Relaxed point defects in Ti9Nb9Zn17Ga37 (Immm)

Each is one defect in a periodic cell, named by the atoms that it adds and removes. Nearby atoms may have rearranged, and its site needn't be the most stable one. Unless it was free, the lattice is the bulk crystal's, which may come from another functional.

One interstitial H atom (Ga37HNb9Ti9Zn17), relaxed in r2SCAN with the lattice free:
73
Lattice="0.0013 -0.0163 7.7462 -8.4229 -8.3432 -11.6029 16.846 -0.004 0.0029" pbc="T T T"
Ga -4.209 -6.966 -9.681
Ga -1.409 -6.954 -9.665
Ga 1.402 -6.952 -9.656
Ga 4.208 -6.959 -9.662
Ga -6.998 -6.941 -9.649
Ga 7.005 -6.938 -9.637
Zn 2.804 -8.353 -7.723
Zn 8.422 -8.351 -7.744
Zn -2.802 -8.348 -7.744
Nb 0.006 -8.346 -7.724
Nb 5.602 -8.349 -7.725
Ga -4.21 -6.963 -5.805
Ga -1.4 -6.952 -5.798
Ga 1.406 -6.974 -5.779
Ga 4.205 -6.979 -5.776
Ga -6.996 -6.939 -5.837
Ga 6.998 -6.935 -5.824
Ga 9.833 -4.172 -5.796
Ga 12.622 -4.177 -5.8
Ga 1.249 -4.248 -5.742
Ga 4.36 -4.245 -5.738
Zn -2.814 -8.359 -3.862
Ga 8.424 -8.361 -3.86
Ti -5.65 -8.35 -3.876
Zn -5.615 -5.572 -3.867
Nb -2.821 -5.579 -3.864
Nb 8.434 -5.623 -3.861
Ti -0.022 -2.787 -3.872
Ti 5.639 -2.786 -3.866
Zn 8.433 -2.791 -3.866
Ti 11.227 -2.791 -3.866
Zn 14.016 -2.793 -3.867
Zn -0.023 -5.593 -3.826
Nb 2.812 -5.585 -3.834
Zn 5.638 -5.593 -3.826
Ga -1.413 -4.187 -1.933
Ga 1.39 -4.175 -1.929
Ga 4.222 -4.173 -1.931
Ga 7.035 -4.183 -1.936
Ga 9.83 -4.182 -1.931
Ga 12.626 -4.187 -1.928
Ga 9.83 -1.394 -1.933
Zn 2.81 -2.683 -0.153
Zn -5.605 -5.572 0.001
Ti -2.814 -5.572 0.003
Zn -0.012 -5.563 0.006
Zn 5.62 -5.567 0.006
Ti 8.433 -5.573 0.006
Ti 2.808 -5.546 0.041
Nb 5.652 -2.778 -0.008
Zn 8.437 -2.786 0.006
Nb 11.232 -2.784 0.007
Zn 14.02 -2.788 0.004
Nb -0.046 -2.73 -0.018
Ti 8.426 -0.003 0.007
Zn 11.237 -0.007 0.009
Ti 14.068 -0.005 0.007
H 2.783 -4.032 0.965
Ga -1.446 -4.183 1.934
Ga 7.068 -4.179 1.948
Ga 1.428 -1.449 1.941
Ga 4.21 -1.426 1.913
Ga 7.023 -1.394 1.94
Ga 9.826 -1.401 1.946
Ga 12.628 -1.398 1.943
Ga 15.419 -1.416 1.967
Zn 2.819 -2.824 3.841
Nb 2.815 -0.019 3.849
Ga 1.402 -1.411 5.748
Ga 4.241 -1.388 5.781
Ga 7.033 -1.401 5.81
Ga 12.624 -1.407 5.816
Ga 15.41 -1.421 5.78
